Relaxed crystal structures

Sr7Nb6O21 (R-3), relaxed in r2SCAN:
{"group": "R-3", "cell": {"a": 5.679, "c": 48.53}, "sites": [["Sr", "3a", 0, 0, 0], ["Sr", "6c", 0, 0, 0.1525], ["Sr", "6c", 0, 0, 0.2327], ["Sr", "6c", 0, 0, 0.3837], ["Nb", "6c", 0, 0, 0.0728], ["Nb", "6c", 0, 0, 0.3095], ["Nb", "6c", 0, 0, 0.457], ["O", "9e", 0.5, 0, 0], ["O", "18f", 0.0048, 0.4623, 0.2398], ["O", "18f", 0.001, 0.4388, 0.1404], ["O", "18f", 0.0054, 0.5243, 0.6196]]}

Sr7Nb6O20N (P-1), no spin, relaxed in r2SCAN:
{"group": "P-1", "cell": {"a": 5.674, "b": 5.682, "c": 16.494, "alpha": 89.85, "beta": 80.17, "gamma": 119.82}, "sites": [["Sr", "1a", 0, 0, 0], ["Sr", "2i", 0.6955, 0.8479, 0.4575], ["Sr", "2i", 0.5353, 0.7702, 0.6993], ["Sr", "2i", 0.2335, 0.6123, 0.149], ["Nb", "2i", 0.8521, 0.924, 0.2191], ["Nb", "2i", 0.3846, 0.7013, 0.9305], ["Nb", "2i", 0.0846, 0.5395, 0.3713], ["N", "1d", 0.5, 0, 0], ["O", "1c", 0, 0.5, 0], ["O", "1e", 0.5, 0.5, 0], ["O", "2i", 0.5271, 0.2241, 0.7202], ["O", "2i", 0.0608, 0.3039, 0.7204], ["O", "2i", 0.9848, 0.7602, 0.7163], ["O", "2i", 0.7193, 0.3008, 0.4224], ["O", "2i", 0.2815, 0.4224, 0.4216], ["O", "2i", 0.1566, 0.8585, 0.4199], ["O", "2i", 0.7634, 0.8883, 0.8559], ["O", "2i", 0.2343, 0.8393, 0.8545], ["O", "2i", 0.2735, 0.35, 0.8622]]}

Sr14Nb12O42N (P-1), no spin, relaxed in r2SCAN:
{"group": "P-1", "cell": {"a": 11.356, "b": 5.673, "c": 16.459, "alpha": 89.59, "beta": 80.5, "gamma": 119.75}, "sites": [["Sr", "2i", 0.2604, 0.5313, 0.0038], ["Sr", "2i", 0.0896, 0.3437, 0.4554], ["Sr", "2i", 0.6043, 0.3493, 0.459], ["Sr", "2i", 0.021, 0.2689, 0.7008], ["Sr", "2i", 0.5137, 0.255, 0.7], ["Sr", "2i", 0.8615, 0.1305, 0.1564], ["Sr", "2i", 0.3643, 0.1206, 0.1465], ["Nb", "2i", 0.1754, 0.4384, 0.2185], ["Nb", "2i", 0.6783, 0.4353, 0.2183], ["Nb", "2i", 0.9492, 0.1613, 0.937], ["Nb", "2i", 0.4394, 0.182, 0.9314], ["Nb", "2i", 0.788, 0.0365, 0.3746], ["Nb", "2i", 0.2939, 0.0534, 0.3686], ["N", "1d", 0.5, 0, 0], ["O", "1c", 0, 0.5, 0], ["O", "1e", 0.5, 0.5, 0], ["O", "2i", 0.2563, 0.9848, 0.0077], ["O", "2i", 0.1029, 0.1024, 0.9591], ["O", "2i", 0.0099, 0.7277, 0.7176], ["O", "2i", 0.5125, 0.7229, 0.7225], ["O", "2i", 0.7814, 0.8127, 0.7265], ["O", "2i", 0.283, 0.7943, 0.7097], ["O", "2i", 0.2451, 0.2508, 0.7183], ["O", "2i", 0.7377, 0.2632, 0.7189], ["O", "2i", 0.1124, 0.8057, 0.4178], ["O", "2i", 0.6071, 0.794, 0.4255], ["O", "2i", 0.8843, 0.904, 0.4224], ["O", "2i", 0.3936, 0.9384, 0.4197], ["O", "2i", 0.8364, 0.3533, 0.426], ["O", "2i", 0.3238, 0.3679, 0.4165], ["O", "2i", 0.1222, 0.4135, 0.846], ["O", "2i", 0.6278, 0.4024, 0.8585], ["O", "2i", 0.8664, 0.354, 0.8569], ["O", "2i", 0.3649, 0.3707, 0.8606], ["O", "2i", 0.8893, 0.8634, 0.8672], ["O", "2i", 0.3801, 0.8803, 0.8555]]}

Sr14Nb12O42N (P1), no spin, relaxed in r2SCAN:
{"group": "P1", "cell": {"a": 11.378, "b": 5.673, "c": 16.474, "alpha": 89.68, "beta": 80.46, "gamma": 119.78}, "sites": [["Sr", "1a", 0.2604, 0.5313, 0.0038], ["Sr", "1a", 0.7379, 0.4563, 0.9919], ["Sr", "1a", 0.0893, 0.3427, 0.4536], ["Sr", "1a", 0.9099, 0.6535, 0.5431], ["Sr", "1a", 0.6023, 0.3449, 0.4582], ["Sr", "1a", 0.3932, 0.6475, 0.5401], ["Sr", "1a", 0.0196, 0.266, 0.6994], ["Sr", "1a", 0.9797, 0.7319, 0.2975], ["Sr", "1a", 0.5122, 0.2515, 0.6977], ["Sr", "1a", 0.4834, 0.736, 0.2995], ["Sr", "1a", 0.8639, 0.1309, 0.1563], ["Sr", "1a", 0.132, 0.8565, 0.8412], ["Sr", "1a", 0.3612, 0.1121, 0.1463], ["Sr", "1a", 0.6396, 0.8832, 0.8518], ["Nb", "1a", 0.1738, 0.4345, 0.2172], ["Nb", "1a", 0.8233, 0.5605, 0.7794], ["Nb", "1a", 0.678, 0.4293, 0.2181], ["Nb", "1a", 0.3199, 0.5635, 0.7798], ["Nb", "1a", 0.9529, 0.1493, 0.9394], ["Nb", "1a", 0.0479, 0.8376, 0.0596], ["Nb", "1a", 0.4352, 0.1854, 0.9273], ["Nb", "1a", 0.5637, 0.8087, 0.0702], ["Nb", "1a", 0.7866, 0.0308, 0.3738], ["Nb", "1a", 0.2108, 0.9626, 0.6236], ["Nb", "1a", 0.2936, 0.0506, 0.3673], ["Nb", "1a", 0.7044, 0.9418, 0.6303], ["N", "1a", 0.0999, 0.0903, 0.9602], ["O", "1a", 0.8868, 0.8801, 0.0425], ["O", "1a", 0.502, -0.013, -0.0069], ["O", "1a", 0.0003, 0.4927, -0.0001], ["O", "1a", 0.5044, 0.4903, 0.0017], ["O", "1a", 0.2658, 0.9869, 0.0089], ["O", "1a", 0.739, 0.0104, 0.993], ["O", "1a", 0.0096, 0.7282, 0.7147], ["O", "1a", 0.9889, 0.2689, 0.2825], ["O", "1a", 0.5134, 0.7183, 0.7231], ["O", "1a", 0.4857, 0.2737, 0.2769], ["O", "1a", 0.781, 0.8151, 0.7249], ["O", "1a", 0.2206, 0.188, 0.2717], ["O", "1a", 0.2853, 0.7841, 0.7051], ["O", "1a", 0.7116, 0.1917, 0.2869], ["O", "1a", 0.2486, 0.242, 0.7181], ["O", "1a", 0.7547, 0.7412, 0.2828], ["O", "1a", 0.7369, 0.2639, 0.7165], ["O", "1a", 0.2615, 0.7331, 0.2797], ["O", "1a", 0.1111, 0.8035, 0.4155], ["O", "1a", 0.8857, 0.1906, 0.5806], ["O", "1a", 0.6058, 0.7909, 0.4248], ["O", "1a", 0.3917, 0.2025, 0.5725], ["O", "1a", 0.8832, 0.9037, 0.4225], ["O", "1a", 0.1171, 0.1, 0.5759], ["O", "1a", 0.3915, 0.9329, 0.4187], ["O", "1a", 0.6036, 0.0545, 0.5796], ["O", "1a", 0.8329, 0.3515, 0.423], ["O", "1a", 0.1607, 0.6452, 0.5722], ["O", "1a", 0.3225, 0.3638, 0.4158], ["O", "1a", 0.6754, 0.6276, 0.5822], ["O", "1a", 0.127, 0.4147, 0.8422], ["O", "1a", 0.8686, 0.5733, 0.1533], ["O", "1a", 0.6276, 0.3966, 0.8579], ["O", "1a", 0.3689, 0.6, 0.1365], ["O", "1a", 0.867, 0.3652, 0.8547], ["O", "1a", 0.1299, 0.6339, 0.1425], ["O", "1a", 0.3683, 0.3726, 0.863], ["O", "1a", 0.6298, 0.6456, 0.1438], ["O", "1a", 0.886, 0.8674, 0.8644], ["O", "1a", 0.1056, 0.1213, 0.1351], ["O", "1a", 0.3795, 0.8834, 0.8533], ["O", "1a", 0.6101, 0.125, 0.1392]]}

Sr7Nb6O21 (R-3), relaxed in PBEsol:
{"group": "R-3", "cell": {"a": 5.65, "c": 48.291}, "sites": [["Sr", "3a", 0, 0, 0], ["Sr", "6c", 0, 0, 0.1527], ["Sr", "6c", 0, 0, 0.2323], ["Sr", "6c", 0, 0, 0.3839], ["Nb", "6c", 0, 0, 0.0728], ["Nb", "6c", 0, 0, 0.3095], ["Nb", "6c", 0, 0, 0.457], ["O", "9e", 0.5, 0, 0], ["O", "18f", 0.0062, 0.4608, 0.2397], ["O", "18f", -0.0004, 0.4349, 0.1405], ["O", "18f", 0.0056, 0.5258, 0.6196]]}
